Relaxed structures from a DFT study of the rock-salt TiN(001) / fcc Al(111) junction

They can include metastable forms and reference structures, such as a clean host or a free molecule. Learned potentials proposed many of the starting structures, and made any amorphous part.

The stack (Al58N50Ti50), relaxed in r2SCAN under constraints:
158
Lattice="5.8172 0 0 0 14.8202 0 0 0 34" pbc="T T F"
N 0 0 6.5
N 2.909 0 6.5
Ti 1.454 1.482 6.5
Ti 4.363 1.482 6.5
N 0 2.964 6.5
N 2.909 2.964 6.5
Ti 1.454 4.446 6.5
Ti 4.363 4.446 6.5
N 0 5.928 6.5
N 2.909 5.928 6.5
Ti 1.454 7.41 6.5
Ti 4.363 7.41 6.5
N 0 8.892 6.5
N 2.909 8.892 6.5
Ti 1.454 10.374 6.5
Ti 4.363 10.374 6.5
N 0 11.856 6.5
N 2.909 11.856 6.5
Ti 1.454 13.338 6.5
Ti 4.363 13.338 6.5
Ti 0 0 8.634
Ti 2.909 0 8.634
N 1.454 1.482 8.634
N 4.363 1.482 8.634
Ti 0 2.964 8.634
Ti 2.909 2.964 8.634
N 1.454 4.446 8.634
N 4.363 4.446 8.634
Ti 0 5.928 8.634
Ti 2.909 5.928 8.634
N 1.454 7.41 8.634
N 4.363 7.41 8.634
Ti 0 8.892 8.634
Ti 2.909 8.892 8.634
N 1.454 10.374 8.634
N 4.363 10.374 8.634
Ti 0 11.856 8.634
Ti 2.909 11.856 8.634
N 1.454 13.338 8.634
N 4.363 13.338 8.634
N 0 0 10.773
N 2.909 0 10.773
Ti 1.454 1.481 10.765
Ti 4.363 1.481 10.765
N 0 2.964 10.772
N 2.909 2.964 10.772
Ti 1.454 4.446 10.768
Ti 4.363 4.446 10.768
N 0 5.927 10.776
N 2.909 5.927 10.776
Ti 1.454 7.409 10.769
Ti 4.363 7.409 10.769
N 0 8.892 10.771
N 2.909 8.892 10.771
Ti 1.454 10.374 10.764
Ti 4.363 10.374 10.764
N 0 11.855 10.771
N 2.909 11.855 10.771
Ti 1.454 13.338 10.773
Ti 4.363 13.338 10.773
N 1.454 1.48 12.904
N 4.363 1.48 12.904
Ti 0 2.962 12.926
Ti 2.909 2.962 12.926
N 1.455 4.446 12.905
N 4.363 4.446 12.905
Ti 0 5.929 12.932
Ti 2.909 5.929 12.932
N 1.454 7.41 12.9
N 4.363 7.41 12.9
Ti 0 8.894 12.922
Ti 2.909 8.894 12.922
N 1.454 10.374 12.905
N 4.363 10.374 12.905
Ti 0 11.854 12.922
Ti 2.908 11.854 12.922
N 1.454 13.337 12.896
N 4.363 13.337 12.896
Ti 0 14.816 12.927
Ti 2.909 14.816 12.927
Ti 1.454 1.47 15.001
Ti 4.363 1.47 15.001
N 0 2.964 15.015
N 2.909 2.964 15.015
Ti 1.454 4.451 14.998
Ti 4.363 4.451 14.998
Ti 1.455 7.411 14.991
Ti 4.363 7.411 14.991
N 0 8.887 15.022
N 2.908 8.887 15.022
Ti 1.454 10.376 15.012
Ti 4.363 10.376 15.012
N 0 11.863 15.046
N 2.909 11.862 15.046
Ti 1.455 13.335 14.979
Ti 4.363 13.335 14.979
N 0 5.931 15.076
N 2.909 5.931 15.076
N 0 14.811 15.065
N 2.909 14.811 15.065
Al 2.906 2.922 17.013
Al 5.815 2.922 17.013
Al 2.908 8.958 17.048
Al 5.816 8.958 17.048
Al 0.004 5.99 17.131
Al 2.913 5.99 17.131
Al 0.002 11.837 17.087
Al 2.911 11.837 17.087
Al 0.003 14.754 17.118
Al 2.912 14.754 17.118
Al 1.468 10.555 19.286
Al 4.377 10.555 19.286
Al 1.468 0.735 19.424
Al 4.377 0.735 19.424
Al 1.466 5.616 19.51
Al 4.375 5.616 19.51
Al 0.014 8.056 19.538
Al 2.923 8.056 19.538
Al 0.013 13.087 19.501
Al 2.922 13.087 19.501
Al 0.016 3.204 19.617
Al 2.924 3.204 19.617
Al 0.009 9.793 21.712
Al 2.918 9.793 21.712
Al 1.466 12.21 21.743
Al 4.375 12.21 21.743
Al 1.468 2.342 21.809
Al 4.376 2.342 21.809
Al 0.011 4.86 21.814
Al 2.919 4.86 21.814
Al 1.466 7.302 21.8
Al 4.375 7.302 21.8
Al 0.01 14.717 21.756
Al 2.919 14.717 21.756
Al 0.011 1.556 24.037
Al 2.919 1.556 24.037
Al 1.465 4.026 24.037
Al 4.374 4.026 24.037
Al 0.011 6.496 24.037
Al 2.919 6.496 24.037
Al 1.465 8.966 24.037
Al 4.374 8.966 24.037
Al 0.011 11.436 24.037
Al 2.919 11.436 24.037
Al 1.465 13.906 24.037
Al 4.374 13.906 24.037
Al 1.465 0.739 26.308
Al 4.374 0.739 26.308
Al 0.011 3.209 26.308
Al 2.919 3.209 26.308
Al 1.465 5.679 26.308
Al 4.374 5.679 26.308
Al 0.011 8.149 26.308
Al 2.919 8.149 26.308
Al 1.465 10.619 26.308
Al 4.374 10.619 26.308
Al 0.011 13.089 26.308
Al 2.919 13.089 26.308

The stack (Al58N50Ti50), relaxed in r2SCAN under constraints:
158
Lattice="5.8172 0 0 0 14.8202 0 0 0 34" pbc="T T F"
N 0 0 6.5
N 2.909 0 6.5
Ti 1.454 1.482 6.5
Ti 4.363 1.482 6.5
N 0 2.964 6.5
N 2.909 2.964 6.5
Ti 1.454 4.446 6.5
Ti 4.363 4.446 6.5
N 0 5.928 6.5
N 2.909 5.928 6.5
Ti 1.454 7.41 6.5
Ti 4.363 7.41 6.5
N 0 8.892 6.5
N 2.909 8.892 6.5
Ti 1.454 10.374 6.5
Ti 4.363 10.374 6.5
N 0 11.856 6.5
N 2.909 11.856 6.5
Ti 1.454 13.338 6.5
Ti 4.363 13.338 6.5
Ti 0 0 8.634
Ti 2.909 0 8.634
N 1.454 1.482 8.634
N 4.363 1.482 8.634
Ti 0 2.964 8.634
Ti 2.909 2.964 8.634
N 1.454 4.446 8.634
N 4.363 4.446 8.634
Ti 0 5.928 8.634
Ti 2.909 5.928 8.634
N 1.454 7.41 8.634
N 4.363 7.41 8.634
Ti 0 8.892 8.634
Ti 2.909 8.892 8.634
N 1.454 10.374 8.634
N 4.363 10.374 8.634
Ti 0 11.856 8.634
Ti 2.909 11.856 8.634
N 1.454 13.338 8.634
N 4.363 13.338 8.634
N 0 0.001 10.774
N 2.909 0.001 10.774
Ti 1.454 1.481 10.766
Ti 4.363 1.481 10.766
N 0 2.964 10.772
N 2.909 2.964 10.772
Ti 1.454 4.446 10.767
Ti 4.363 4.446 10.767
N 0 5.927 10.774
N 2.909 5.927 10.774
Ti 1.454 7.409 10.77
Ti 4.363 7.409 10.77
N 0 8.892 10.771
N 2.909 8.892 10.771
Ti 1.454 10.374 10.764
Ti 4.363 10.374 10.764
N 0 11.855 10.771
N 2.909 11.855 10.771
Ti 1.454 13.338 10.773
Ti 4.363 13.338 10.773
N 1.454 1.481 12.905
N 4.363 1.481 12.905
Ti 0 2.963 12.926
Ti 2.909 2.963 12.926
N 1.455 4.446 12.904
N 4.363 4.446 12.904
Ti 0 5.931 12.929
Ti 2.909 5.931 12.929
N 1.454 7.41 12.899
N 4.363 7.41 12.899
Ti 0 8.894 12.922
Ti 2.909 8.894 12.922
N 1.454 10.374 12.905
N 4.363 10.374 12.905
Ti 0 11.853 12.923
Ti 2.908 11.853 12.923
N 1.454 13.338 12.897
N 4.363 13.338 12.897
Ti 0 14.817 12.93
Ti 2.909 14.817 12.93
Ti 1.454 1.472 15.001
Ti 4.363 1.472 15.001
N 0 2.963 15.011
N 2.909 2.963 15.011
Ti 1.454 4.456 15
Ti 4.363 4.456 15
Ti 1.454 7.411 14.987
Ti 4.363 7.411 14.987
N 0 8.887 15.03
N 2.908 8.887 15.03
Ti 1.454 10.374 15.011
Ti 4.363 10.374 15.011
N 0 11.862 15.038
N 2.909 11.862 15.038
Ti 1.454 13.335 14.981
Ti 4.363 13.335 14.981
N 0 5.934 15.072
N 2.909 5.934 15.072
N 0 14.813 15.073
N 2.909 14.813 15.073
Al 0 2.968 17.006
Al 2.909 2.968 17.006
Al 0.001 5.999 17.129
Al 2.91 5.999 17.129
Al 0.001 8.936 17.062
Al 2.909 8.936 17.062
Al 0.001 11.809 17.072
Al 2.909 11.809 17.072
Al 0.001 14.743 17.127
Al 2.91 14.743 17.127
Al 1.459 10.384 19.269
Al 4.367 10.383 19.268
Al 1.457 0.532 19.47
Al 4.366 0.532 19.47
Al 1.456 5.414 19.481
Al 4.365 5.414 19.481
Al 0.002 7.87 19.516
Al 2.911 7.87 19.516
Al 0.002 12.911 19.516
Al 2.91 12.911 19.516
Al 0.002 2.985 19.624
Al 2.911 2.985 19.624
Al 2.906 9.593 21.703
Al 5.815 9.594 21.703
Al 1.454 12.009 21.745
Al 4.363 12.009 21.745
Al 1.455 2.151 21.821
Al 4.363 2.151 21.821
Al 2.908 4.664 21.802
Al 5.817 4.664 21.802
Al 1.454 7.102 21.786
Al 4.363 7.102 21.786
Al 2.907 14.521 21.779
Al 5.816 14.521 21.779
Al 2.907 1.357 24.036
Al 5.816 1.357 24.036
Al 1.453 3.827 24.036
Al 4.361 3.827 24.036
Al 2.907 6.297 24.036
Al 5.816 6.297 24.036
Al 1.453 8.767 24.036
Al 4.361 8.767 24.036
Al 2.907 11.237 24.036
Al 5.816 11.237 24.036
Al 1.453 13.707 24.036
Al 4.361 13.707 24.036
Al 1.453 0.54 26.308
Al 4.361 0.54 26.308
Al 2.907 3.01 26.308
Al 5.816 3.01 26.308
Al 1.453 5.48 26.308
Al 4.361 5.48 26.308
Al 2.907 7.95 26.308
Al 5.816 7.95 26.308
Al 1.453 10.42 26.308
Al 4.361 10.42 26.308
Al 2.907 12.89 26.308
Al 5.816 12.89 26.308

The stack (Al58N50Ti50), relaxed in r2SCAN under constraints:
158
Lattice="5.8172 0 0 0 14.8202 0 0 0 34" pbc="T T F"
N 0 0 6.5
N 2.909 0 6.5
Ti 1.454 1.482 6.5
Ti 4.363 1.482 6.5
N 0 2.964 6.5
N 2.909 2.964 6.5
Ti 1.454 4.446 6.5
Ti 4.363 4.446 6.5
N 0 5.928 6.5
N 2.909 5.928 6.5
Ti 1.454 7.41 6.5
Ti 4.363 7.41 6.5
N 0 8.892 6.5
N 2.909 8.892 6.5
Ti 1.454 10.374 6.5
Ti 4.363 10.374 6.5
N 0 11.856 6.5
N 2.909 11.856 6.5
Ti 1.454 13.338 6.5
Ti 4.363 13.338 6.5
Ti 0 0 8.634
Ti 2.909 0 8.634
N 1.454 1.482 8.634
N 4.363 1.482 8.634
Ti 0 2.964 8.634
Ti 2.909 2.964 8.634
N 1.454 4.446 8.634
N 4.363 4.446 8.634
Ti 0 5.928 8.634
Ti 2.909 5.928 8.634
N 1.454 7.41 8.634
N 4.363 7.41 8.634
Ti 0 8.892 8.634
Ti 2.909 8.892 8.634
N 1.454 10.374 8.634
N 4.363 10.374 8.634
Ti 0 11.856 8.634
Ti 2.909 11.856 8.634
N 1.454 13.338 8.634
N 4.363 13.338 8.634
N 0 0 10.771
N 2.909 0 10.771
Ti 1.454 1.483 10.769
Ti 4.363 1.483 10.769
N 0 2.964 10.775
N 2.909 2.964 10.775
Ti 1.454 4.446 10.767
Ti 4.363 4.446 10.767
N 0 5.928 10.77
N 2.909 5.928 10.77
Ti 1.454 7.411 10.764
Ti 4.363 7.411 10.764
N 0 8.891 10.771
N 2.909 8.891 10.771
Ti 1.454 10.374 10.772
Ti 4.363 10.374 10.772
N 0 11.857 10.771
N 2.909 11.857 10.771
Ti 1.454 13.338 10.764
Ti 4.363 13.338 10.764
N 1.454 1.482 12.901
N 4.363 1.482 12.901
Ti 0 2.965 12.932
Ti 2.908 2.965 12.932
N 1.454 4.446 12.902
N 4.363 4.446 12.902
Ti 0 5.931 12.922
Ti 2.909 5.931 12.922
N 1.454 7.411 12.903
N 4.363 7.411 12.903
Ti 0 8.894 12.922
Ti 2.908 8.894 12.922
N 1.454 10.375 12.895
N 4.363 10.375 12.895
Ti 0 11.854 12.922
Ti 2.909 11.854 12.922
N 1.454 13.338 12.902
N 4.363 13.338 12.902
Ti 0 14.818 12.923
Ti 2.908 14.818 12.923
N 0 0.003 15.018
N 2.909 0.003 15.018
Ti 1.454 1.483 14.991
Ti 4.363 1.483 14.991
Ti 1.454 4.447 14.994
Ti 4.363 4.447 14.994
N -0.001 5.926 15.013
N 2.908 5.926 15.013
Ti 1.454 7.418 15.006
Ti 4.363 7.418 15.006
Ti 1.454 10.374 14.979
Ti 4.363 10.374 14.979
Ti 1.454 13.331 15
Ti 4.363 13.331 15
N 0 2.965 15.077
N 2.908 2.965 15.077
N 0 8.901 15.052
N 2.908 8.901 15.052
N 0 11.849 15.051
N 2.909 11.849 15.051
Al 2.908 6.007 17.027
Al 5.817 6.007 17.027
Al 0 14.747 17.028
Al 2.909 14.747 17.028
Al 0 2.975 17.125
Al 2.909 2.975 17.125
Al 0 8.913 17.101
Al 2.909 8.913 17.101
Al 0.001 11.822 17.098
Al 2.909 11.822 17.098
Al 1.457 7.832 19.336
Al 4.365 7.832 19.336
Al 1.458 12.858 19.345
Al 4.366 12.858 19.345
Al 1.455 2.928 19.521
Al 4.364 2.928 19.521
Al 0.001 10.353 19.485
Al 2.91 10.353 19.485
Al 0.001 0.525 19.583
Al 2.91 0.525 19.583
Al 0.002 5.357 19.569
Al 2.911 5.357 19.569
Al 2.906 7.091 21.73
Al 5.815 7.091 21.73
Al 1.453 9.513 21.741
Al 4.362 9.513 21.741
Al 2.906 12.015 21.718
Al 5.815 12.015 21.718
Al 2.907 2.148 21.809
Al 5.815 2.148 21.809
Al 1.453 4.597 21.808
Al 4.362 4.596 21.808
Al 1.454 14.449 21.776
Al 4.362 14.449 21.776
Al 1.451 1.319 24.025
Al 4.36 1.319 24.025
Al 2.906 3.789 24.025
Al 5.814 3.789 24.025
Al 1.451 6.259 24.025
Al 4.36 6.259 24.025
Al 2.906 8.729 24.025
Al 5.814 8.729 24.025
Al 1.451 11.199 24.025
Al 4.36 11.199 24.025
Al 2.906 13.669 24.025
Al 5.814 13.669 24.025
Al 2.906 0.502 26.296
Al 5.814 0.502 26.296
Al 1.451 2.972 26.296
Al 4.36 2.972 26.296
Al 2.906 5.442 26.296
Al 5.814 5.442 26.296
Al 1.451 7.912 26.296
Al 4.36 7.912 26.296
Al 2.906 10.382 26.296
Al 5.814 10.382 26.296
Al 1.451 12.852 26.296
Al 4.36 12.852 26.296

The stack (Al57N50Ti50), relaxed in r2SCAN under constraints:
157
Lattice="5.8172 0 0 0 14.8202 0 0 0 34" pbc="T T F"
N 0 0 6.5
N 2.909 0 6.5
Ti 1.454 1.482 6.5
Ti 4.363 1.482 6.5
N 0 2.964 6.5
N 2.909 2.964 6.5
Ti 1.454 4.446 6.5
Ti 4.363 4.446 6.5
N 0 5.928 6.5
N 2.909 5.928 6.5
Ti 1.454 7.41 6.5
Ti 4.363 7.41 6.5
N 0 8.892 6.5
N 2.909 8.892 6.5
Ti 1.454 10.374 6.5
Ti 4.363 10.374 6.5
N 0 11.856 6.5
N 2.909 11.856 6.5
Ti 1.454 13.338 6.5
Ti 4.363 13.338 6.5
Ti 0 0 8.634
Ti 2.909 0 8.634
N 1.454 1.482 8.634
N 4.363 1.482 8.634
Ti 0 2.964 8.634
Ti 2.909 2.964 8.634
N 1.454 4.446 8.634
N 4.363 4.446 8.634
Ti 0 5.928 8.634
Ti 2.909 5.928 8.634
N 1.454 7.41 8.634
N 4.363 7.41 8.634
Ti 0 8.892 8.634
Ti 2.909 8.892 8.634
N 1.454 10.374 8.634
N 4.363 10.374 8.634
Ti 0 11.856 8.634
Ti 2.909 11.856 8.634
N 1.454 13.338 8.634
N 4.363 13.338 8.634
N 0 -0.001 10.771
Ti 1.455 1.482 10.772
Ti 4.362 1.482 10.772
N 0 2.964 10.769
N 2.909 2.965 10.772
Ti 1.455 4.447 10.768
Ti 4.363 4.447 10.768
N 0 5.928 10.773
N 2.909 5.928 10.771
Ti 1.455 7.409 10.775
Ti 4.362 7.41 10.775
N 0 8.892 10.759
N 2.909 8.892 10.774
Ti 1.455 10.375 10.771
Ti 4.362 10.375 10.77
N 0 11.856 10.773
N 2.909 11.856 10.771
Ti 1.455 13.338 10.768
Ti 4.363 13.338 10.768
N 2.909 14.819 10.773
Ti 0 0.001 12.921
Ti 2.909 -0.001 12.926
N 1.454 1.482 12.894
N 4.363 1.483 12.894
Ti 0 2.964 12.918
Ti 2.909 2.967 12.925
N 1.453 4.448 12.901
N 4.364 4.448 12.901
Ti 0 5.927 12.933
Ti 2.908 5.925 12.923
N 1.456 7.411 12.904
N 4.361 7.411 12.904
Ti 0 8.892 12.884
Ti 2.909 8.892 12.938
N 1.457 10.373 12.904
N 4.361 10.373 12.904
Ti 0.001 11.855 12.936
Ti 2.909 11.858 12.925
N 1.454 13.336 12.901
N 4.364 13.336 12.901
Ti 1.455 1.481 14.977
Ti 4.362 1.481 14.976
N -0.001 2.959 15.04
Ti 1.454 4.441 14.99
Ti 4.364 4.442 14.99
N 2.909 5.941 15.028
Ti 1.431 7.439 14.972
Ti 4.385 7.44 14.973
Ti 1.433 10.339 14.979
Ti 4.386 10.339 14.979
N 0.001 11.84 15.046
N 2.909 11.843 15.016
Ti 1.455 13.348 14.992
Ti 4.363 13.349 14.993
N 0 0.008 15.051
N 2.909 0.002 15.073
N 2.909 2.965 15.059
N 0 5.945 15.06
N 0 8.891 15.051
N 2.909 8.89 15.106
Al 2.907 5.916 17.029
Al 2.916 11.84 17.006
Al 0.002 12.016 17.031
Al 2.906 0.034 17.117
Al 5.814 0.056 17.104
Al 5.816 2.927 17.08
Al 2.905 2.953 17.089
Al 0.003 5.754 17.06
Al 2.904 8.869 17.132
Al 1.444 4.095 19.297
Al 4.346 4.098 19.293
Al 1.407 9.034 19.436
Al 4.379 9.039 19.441
Al 1.435 13.929 19.377
Al 4.349 13.929 19.377
Al 2.894 1.599 19.472
Al 5.801 1.594 19.477
Al 5.801 6.607 19.539
Al 2.89 6.622 19.566
Al 2.89 11.478 19.606
Al 5.797 11.459 19.57
Al 1.433 0.785 21.736
Al 4.34 0.784 21.735
Al 2.887 3.273 21.687
Al 5.794 3.279 21.687
Al 1.433 5.706 21.737
Al 4.341 5.705 21.736
Al 2.887 13.182 21.743
Al 5.796 13.177 21.732
Al 2.888 8.242 21.758
Al 5.798 8.225 21.78
Al 1.429 10.674 21.791
Al 4.346 10.672 21.792
Al 1.432 2.451 23.997
Al 4.34 2.451 23.997
Al 2.886 4.921 23.997
Al 5.795 4.921 23.997
Al 1.432 7.391 23.997
Al 4.34 7.391 23.997
Al 2.886 9.861 23.997
Al 5.795 9.861 23.997
Al 1.432 12.331 23.997
Al 4.34 12.331 23.997
Al 2.886 14.801 23.997
Al 5.795 14.801 23.997
Al 2.886 1.634 26.268
Al 5.795 1.634 26.268
Al 1.432 4.104 26.268
Al 4.34 4.104 26.268
Al 2.886 6.574 26.268
Al 5.795 6.574 26.268
Al 1.432 9.044 26.268
Al 4.34 9.044 26.268
Al 2.886 11.514 26.268
Al 5.795 11.514 26.268
Al 1.432 13.984 26.268
Al 4.34 13.984 26.268

The stack (Al59N50Ti50), relaxed in r2SCAN under constraints:
159
Lattice="5.8172 0 0 0 14.8202 0 0 0 34" pbc="T T F"
N 0 0 6.5
N 2.909 0 6.5
Ti 1.454 1.482 6.5
Ti 4.363 1.482 6.5
N 0 2.964 6.5
N 2.909 2.964 6.5
Ti 1.454 4.446 6.5
Ti 4.363 4.446 6.5
N 0 5.928 6.5
N 2.909 5.928 6.5
Ti 1.454 7.41 6.5
Ti 4.363 7.41 6.5
N 0 8.892 6.5
N 2.909 8.892 6.5
Ti 1.454 10.374 6.5
Ti 4.363 10.374 6.5
N 0 11.856 6.5
N 2.909 11.856 6.5
Ti 1.454 13.338 6.5
Ti 4.363 13.338 6.5
Ti 0 0 8.634
Ti 2.909 0 8.634
N 1.454 1.482 8.634
N 4.363 1.482 8.634
Ti 0 2.964 8.634
Ti 2.909 2.964 8.634
N 1.454 4.446 8.634
N 4.363 4.446 8.634
Ti 0 5.928 8.634
Ti 2.909 5.928 8.634
N 1.454 7.41 8.634
N 4.363 7.41 8.634
Ti 0 8.892 8.634
Ti 2.909 8.892 8.634
N 1.454 10.374 8.634
N 4.363 10.374 8.634
Ti 0 11.856 8.634
Ti 2.909 11.856 8.634
N 1.454 13.338 8.634
N 4.363 13.338 8.634
Ti 1.454 1.481 10.76
Ti 4.363 1.481 10.76
N 0 2.962 10.766
N 2.908 2.962 10.766
Ti 1.454 4.446 10.764
Ti 4.363 4.445 10.763
N 0 5.93 10.767
N 2.908 5.93 10.767
Ti 1.454 7.414 10.773
Ti 4.363 7.413 10.777
N 0 8.893 10.779
N 2.909 8.893 10.779
Ti 1.454 10.373 10.782
Ti 4.363 10.373 10.795
N 0 11.852 10.782
N 2.909 11.852 10.782
Ti 1.455 13.332 10.772
Ti 4.363 13.333 10.773
N 0 14.817 10.766
N 2.908 14.817 10.766
Ti 0 0.006 12.912
Ti 2.909 0.006 12.912
N 1.454 1.483 12.894
N 4.363 1.482 12.893
Ti 2.909 2.964 12.912
Ti 5.816 2.964 12.912
N 1.454 4.442 12.888
N 4.363 4.443 12.886
Ti 0 5.918 12.914
Ti 2.909 5.918 12.915
N 1.454 7.407 12.907
N 4.363 7.408 12.896
Ti 0.005 8.891 12.945
Ti 2.903 8.891 12.944
N 1.454 10.373 12.931
N 4.363 10.373 12.932
Ti 0.004 11.855 12.948
Ti 2.905 11.855 12.949
N 1.454 13.337 12.901
N 4.363 13.335 12.893
N 0 0.013 15.006
N 2.909 0.013 15.006
Ti 1.454 1.493 15
Ti 4.363 1.496 14.998
N 0 2.969 15.039
N 2.908 2.968 15.039
Ti 1.454 4.435 14.981
Ti 4.363 4.432 14.98
N 0 5.903 15.034
N 2.909 5.903 15.034
Ti 1.454 7.383 14.995
Ti 4.362 7.372 14.969
Ti 4.363 10.369 14.995
Ti 1.454 13.357 14.988
Ti 4.363 13.365 14.975
N 0.002 8.884 15.078
N 2.907 8.884 15.078
Ti 1.455 10.376 15.055
N 2.911 11.864 15.109
N 5.815 11.864 15.109
Al 0.005 0.158 17.044
Al 2.9 0.159 17.045
Al 0.003 2.979 17.114
Al 2.91 2.978 17.113
Al 0.004 5.804 17.106
Al 2.907 5.804 17.107
Al 3.035 8.522 17.11
Al 5.691 8.523 17.11
Al 2.997 12.249 17.173
Al 5.733 12.245 17.171
Al 1.456 10.313 17.92
Al 1.467 1.912 19.394
Al 4.373 1.932 19.413
Al 1.462 6.903 19.418
Al 4.373 6.853 19.402
Al 0.014 4.409 19.56
Al 2.914 4.41 19.56
Al 4.37 11.796 19.629
Al 2.937 14.285 19.624
Al 5.81 14.284 19.625
Al 3.002 9.306 19.772
Al 5.737 9.305 19.776
Al 1.463 11.975 19.816
Al 0.001 1.197 21.832
Al 2.924 1.196 21.83
Al 1.464 3.61 21.847
Al 0.013 6.097 21.815
Al 2.91 6.096 21.814
Al 4.372 3.616 21.853
Al 1.464 8.529 21.909
Al 2.925 11.048 21.946
Al 5.813 11.049 21.947
Al 4.369 13.516 21.906
Al 4.37 8.5 21.971
Al 1.464 13.58 21.962
Al 1.461 0.356 24.159
Al 4.37 0.356 24.159
Al 0.007 2.826 24.159
Al 2.916 2.826 24.159
Al 1.461 5.296 24.159
Al 4.37 5.296 24.159
Al 0.007 7.766 24.159
Al 2.916 7.766 24.159
Al 1.461 10.236 24.159
Al 4.37 10.236 24.159
Al 0.007 12.706 24.159
Al 2.916 12.706 24.159
Al 1.461 2.009 26.431
Al 4.37 2.009 26.431
Al 0.007 4.479 26.431
Al 2.916 4.479 26.431
Al 1.461 6.949 26.431
Al 4.37 6.949 26.431
Al 0.007 9.419 26.431
Al 2.916 9.419 26.431
Al 1.461 11.889 26.431
Al 4.37 11.889 26.431
Al 0.007 14.359 26.431
Al 2.916 14.359 26.431

The stack (Al59N50Ti50), relaxed in r2SCAN under constraints:
159
Lattice="5.8172 0 0 0 14.8202 0 0 0 34" pbc="T T F"
N 0 0 6.5
N 2.909 0 6.5
Ti 1.454 1.482 6.5
Ti 4.363 1.482 6.5
N 0 2.964 6.5
N 2.909 2.964 6.5
Ti 1.454 4.446 6.5
Ti 4.363 4.446 6.5
N 0 5.928 6.5
N 2.909 5.928 6.5
Ti 1.454 7.41 6.5
Ti 4.363 7.41 6.5
N 0 8.892 6.5
N 2.909 8.892 6.5
Ti 1.454 10.374 6.5
Ti 4.363 10.374 6.5
N 0 11.856 6.5
N 2.909 11.856 6.5
Ti 1.454 13.338 6.5
Ti 4.363 13.338 6.5
Ti 0 0 8.634
Ti 2.909 0 8.634
N 1.454 1.482 8.634
N 4.363 1.482 8.634
Ti 0 2.964 8.634
Ti 2.909 2.964 8.634
N 1.454 4.446 8.634
N 4.363 4.446 8.634
Ti 0 5.928 8.634
Ti 2.909 5.928 8.634
N 1.454 7.41 8.634
N 4.363 7.41 8.634
Ti 0 8.892 8.634
Ti 2.909 8.892 8.634
N 1.454 10.374 8.634
N 4.363 10.374 8.634
Ti 0 11.856 8.634
Ti 2.909 11.856 8.634
N 1.454 13.338 8.634
N 4.363 13.338 8.634
Ti 1.454 1.478 10.774
Ti 4.363 1.477 10.773
N 0 2.962 10.767
N 2.909 2.962 10.768
Ti 1.454 4.445 10.761
Ti 4.363 4.445 10.761
N 0 5.927 10.766
N 2.909 5.927 10.766
Ti 1.454 7.41 10.764
Ti 4.363 7.41 10.764
N 0 8.894 10.766
N 2.909 8.894 10.766
Ti 1.454 10.378 10.777
Ti 4.363 10.379 10.772
N 0 11.859 10.778
N 2.909 11.859 10.778
Ti 1.454 13.339 10.794
Ti 4.363 13.338 10.781
N 0 14.817 10.782
N 2.909 14.818 10.782
Ti 2.913 0.001 12.95
Ti 5.814 0.001 12.949
N 1.454 1.481 12.895
N 4.363 1.483 12.902
Ti 0 2.972 12.914
Ti 2.909 2.971 12.915
N 1.454 4.448 12.895
N 4.363 4.449 12.896
Ti 0.001 5.928 12.912
Ti 2.908 5.928 12.912
N 1.454 7.408 12.885
N 4.363 7.408 12.887
Ti 0 8.884 12.913
Ti 2.909 8.883 12.913
N 1.454 10.374 12.893
N 4.363 10.373 12.904
Ti 2.914 11.857 12.943
Ti 5.812 11.858 12.942
N 1.454 13.339 12.931
N 4.363 13.34 12.931
Ti 1.454 1.511 14.977
Ti 4.363 1.503 14.99
N 0 2.979 15.01
N 2.908 2.979 15.011
Ti 1.454 4.462 15.001
Ti 4.363 4.46 15.004
N 0 5.936 15.037
N 2.909 5.936 15.038
Ti 1.454 7.4 14.978
Ti 4.363 7.403 14.98
N 0 8.869 15.033
N 2.908 8.87 15.034
Ti 1.454 10.338 14.964
Ti 4.363 10.348 14.992
Ti 1.454 13.337 14.994
N 0.002 0.01 15.11
N 2.906 0.01 15.112
N 2.911 11.85 15.072
N 5.816 11.85 15.073
Ti 4.364 13.343 15.057
Al 2.915 3.121 17.054
Al 5.811 3.125 17.055
Al 0.001 5.939 17.109
Al 2.911 5.939 17.11
Al 2.914 8.767 17.111
Al 5.814 8.764 17.112
Al 0.129 11.485 17.101
Al 2.781 11.489 17.097
Al 0.086 0.392 17.175
Al 2.825 0.382 17.172
Al 4.368 13.268 17.923
Al 1.453 4.839 19.404
Al 4.365 4.819 19.385
Al 1.455 9.768 19.416
Al 4.36 9.81 19.444
Al 0.013 2.372 19.621
Al 2.885 2.375 19.624
Al 2.907 7.32 19.56
Al 5.81 7.322 19.561
Al 1.442 14.704 19.629
Al 4.348 0.072 19.839
Al 0.078 12.214 19.773
Al 2.822 12.221 19.767
Al 2.892 4.099 21.835
Al 5.816 4.098 21.832
Al 4.356 6.509 21.847
Al 2.905 8.996 21.828
Al 5.805 8.997 21.828
Al 1.441 1.596 21.91
Al 1.447 6.514 21.853
Al 4.357 11.432 21.913
Al 4.353 1.666 21.974
Al 1.448 11.402 21.971
Al 2.884 13.947 21.954
Al 5.817 13.947 21.954
Al 2.898 0.78 24.166
Al 5.807 0.78 24.166
Al 1.444 3.25 24.166
Al 4.353 3.25 24.166
Al 2.898 5.72 24.166
Al 5.807 5.72 24.166
Al 1.444 8.19 24.166
Al 4.353 8.19 24.166
Al 2.898 10.66 24.166
Al 5.807 10.66 24.166
Al 1.444 13.13 24.166
Al 4.353 13.13 24.166
Al 2.898 2.433 26.438
Al 5.807 2.433 26.438
Al 1.444 4.903 26.438
Al 4.352 4.903 26.438
Al 2.898 7.373 26.438
Al 5.807 7.373 26.438
Al 1.444 9.843 26.438
Al 4.352 9.843 26.438
Al 2.898 12.313 26.438
Al 5.807 12.313 26.438
Al 1.444 14.783 26.438
Al 4.352 14.783 26.438
